Relaxed structures from a DFT study of one Cd atom on free-standing graphene with a six-atom hole (one ring) whose 6 rim atoms each carry one H

They can include metastable forms and reference structures, such as a clean host or a free molecule. Learned potentials proposed many of the starting structures, and made any amorphous part.

A slab (C66CdH6), relaxed in r2SCAN+rVV10:
73
Lattice="14.7285 0 0 -7.3642 12.7552 0 0 0 14" pbc="T T F"
H 7.358 10.941 5.638
H -5.794 11.852 5.635
H 1.569 0.912 5.736
C 6.142 9.205 5.738
C 8.579 9.205 5.711
C -4.899 9.927 5.708
C 7.36 9.866 5.691
C -4.863 11.314 5.687
C -3.681 12.038 5.733
C 3.683 0.727 5.76
C 6.139 0.713 5.803
C 8.582 0.713 5.831
C 11.039 0.726 5.843
C 4.912 1.426 5.794
C 7.36 1.42 5.824
C 9.81 1.426 5.844
C 2.501 1.451 5.768
C 2.465 2.836 5.812
C 4.908 2.84 5.814
C 7.361 2.843 5.829
C 9.814 2.84 5.849
C 1.214 3.559 5.84
C 3.685 3.551 5.821
C 6.138 3.551 5.823
C 8.583 3.551 5.837
C 1.223 4.973 5.842
C 3.68 4.97 5.827
C 6.136 4.963 5.817
C 8.585 4.963 5.823
C 11.04 4.971 5.842
C -2.462 5.679 5.841
C -0.004 5.676 5.846
C 2.454 5.679 5.831
C 4.904 5.675 5.816
C 7.361 5.668 5.807
C 9.817 5.675 5.82
C -2.461 7.09 5.816
C -0.004 7.097 5.832
C 2.453 7.09 5.822
C 4.902 7.086 5.8
C 7.361 7.088 5.779
C 9.819 7.086 5.788
C -3.684 7.794 5.786
C -1.228 7.802 5.817
C 1.22 7.802 5.824
C 3.676 7.794 5.804
C 6.134 7.792 5.773
C 8.587 7.792 5.76
C -3.679 9.214 5.756
C -1.226 9.214 5.801
C 1.219 9.214 5.816
C 3.672 9.214 5.794
C -2.457 9.924 5.773
C -0.004 9.922 5.81
C 2.449 9.924 5.81
C 4.892 9.928 5.766
C -2.453 11.339 5.767
C -0.004 11.345 5.81
C 2.446 11.339 5.818
C 4.857 11.314 5.779
H 5.788 11.854 5.758
C 3.675 12.038 5.817
C -1.226 12.052 5.795
C 1.218 12.052 5.823
H 13.153 0.913 5.864
C 12.22 1.451 5.86
H -0.002 1.821 5.874
C 12.256 2.836 5.867
C -0.003 2.897 5.862
C -1.221 3.559 5.866
C 11.036 3.551 5.857
C -1.23 4.972 5.854
Cd 7.545 12.426 8.365

A slab (C66CdH6), relaxed in r2SCAN+rVV10:
73
Lattice="14.7285 0 0 -7.3642 12.7552 0 0 0 14" pbc="T T F"
H 7.37 10.941 5.628
C 6.151 9.206 5.738
C 8.588 9.206 5.749
C 4.901 9.928 5.739
C 7.37 9.867 5.702
C 4.865 11.314 5.721
H -5.786 11.853 5.74
H 5.795 11.852 5.673
C 3.692 0.728 5.823
C 6.148 0.713 5.828
C 8.592 0.713 5.818
C 11.048 0.727 5.786
H 1.578 0.913 5.842
H 13.162 0.913 5.771
C 4.921 1.427 5.833
C 7.37 1.42 5.83
C 9.819 1.427 5.813
C 2.51 1.451 5.839
C 12.23 1.451 5.792
C 2.474 2.837 5.849
C 4.917 2.841 5.843
C 7.37 2.843 5.839
C 9.823 2.841 5.829
C 12.266 2.837 5.823
C -1.212 3.559 5.838
C 3.694 3.551 5.846
C 6.147 3.551 5.843
C 8.592 3.551 5.839
C 11.045 3.551 5.831
C -1.221 4.973 5.832
C 1.232 4.973 5.838
C 3.69 4.971 5.84
C 6.146 4.964 5.839
C 8.594 4.964 5.837
C 11.05 4.971 5.833
C -2.453 5.679 5.827
C 0.006 5.676 5.831
C 2.464 5.679 5.833
C 4.913 5.675 5.833
C 7.37 5.669 5.832
C 9.826 5.676 5.832
C -2.451 7.09 5.818
C 0.006 7.097 5.822
C 2.462 7.09 5.819
C 4.912 7.087 5.812
C 7.37 7.089 5.807
C 9.828 7.087 5.815
C -3.674 7.795 5.808
C -1.219 7.802 5.816
C 1.23 7.802 5.816
C 3.685 7.795 5.804
C 6.143 7.793 5.79
C 8.597 7.793 5.795
C -3.67 9.214 5.794
C -1.217 9.215 5.812
C 1.228 9.215 5.809
C 3.681 9.214 5.781
C -4.89 9.929 5.763
C -2.448 9.925 5.805
C 0.005 9.922 5.812
C 2.458 9.925 5.793
C -4.854 11.315 5.765
C -2.444 11.339 5.809
C 0.006 11.346 5.815
C 2.455 11.339 5.79
C -3.673 12.039 5.799
C 3.683 12.039 5.762
C -1.216 12.053 5.82
C 1.227 12.053 5.81
H 0.005 1.821 5.88
C 0.006 2.897 5.857
C 1.223 3.559 5.851
Cd 7.276 12.395 8.372

A slab (C66CdH6), relaxed in r2SCAN+rVV10:
73
Lattice="14.7285 0 0 -7.3642 12.7552 0 0 0 14" pbc="T T F"
H 1.569 0.912 5.74
C 6.143 9.204 5.742
C 8.58 9.204 5.729
C -4.899 9.926 5.73
C 7.361 9.865 5.703
H 7.361 10.941 5.65
C -4.862 11.312 5.705
C 4.857 11.312 5.748
H -5.793 11.85 5.653
H 5.788 11.851 5.715
C -3.68 12.036 5.745
C 3.684 0.725 5.761
C 6.14 0.711 5.797
C 8.583 0.711 5.809
C 11.039 0.725 5.799
H 13.154 0.911 5.804
C 2.502 1.45 5.763
C 4.912 1.424 5.788
C 7.361 1.418 5.808
C 9.81 1.424 5.809
C 12.221 1.449 5.807
H -0.003 1.819 5.83
C 2.466 2.835 5.793
C 4.909 2.838 5.801
C 7.362 2.841 5.811
C 9.814 2.838 5.816
C 12.257 2.834 5.818
C -0.002 2.896 5.82
C 3.686 3.549 5.804
C 6.139 3.549 5.81
C 8.584 3.549 5.816
C 11.037 3.549 5.819
C -1.22 3.557 5.822
C 1.215 3.557 5.809
C -1.229 4.971 5.819
C 1.224 4.971 5.813
C 3.682 4.969 5.811
C 6.138 4.961 5.81
C 8.586 4.961 5.812
C 11.041 4.969 5.817
C -2.461 5.677 5.817
C -0.003 5.674 5.817
C 2.456 5.677 5.812
C 4.905 5.673 5.809
C 7.362 5.666 5.806
C 9.818 5.673 5.81
C -2.459 7.088 5.809
C -0.003 7.095 5.816
C 2.454 7.088 5.81
C 4.904 7.085 5.798
C 7.362 7.087 5.787
C 9.82 7.085 5.793
C -3.683 7.793 5.793
C -1.227 7.8 5.811
C 1.221 7.8 5.813
C 3.677 7.793 5.799
C 6.135 7.791 5.779
C 8.588 7.791 5.773
C -3.679 9.212 5.772
C -1.225 9.212 5.805
C 1.22 9.212 5.811
C 3.673 9.212 5.788
C -2.456 9.923 5.786
C -0.003 9.92 5.81
C 2.45 9.923 5.801
C 4.893 9.927 5.755
C -2.452 11.337 5.779
C -0.003 11.343 5.808
C 2.446 11.337 5.8
C 3.675 12.036 5.782
C -1.225 12.05 5.797
C 1.219 12.05 5.809
Cd 7.47 12.543 8.35
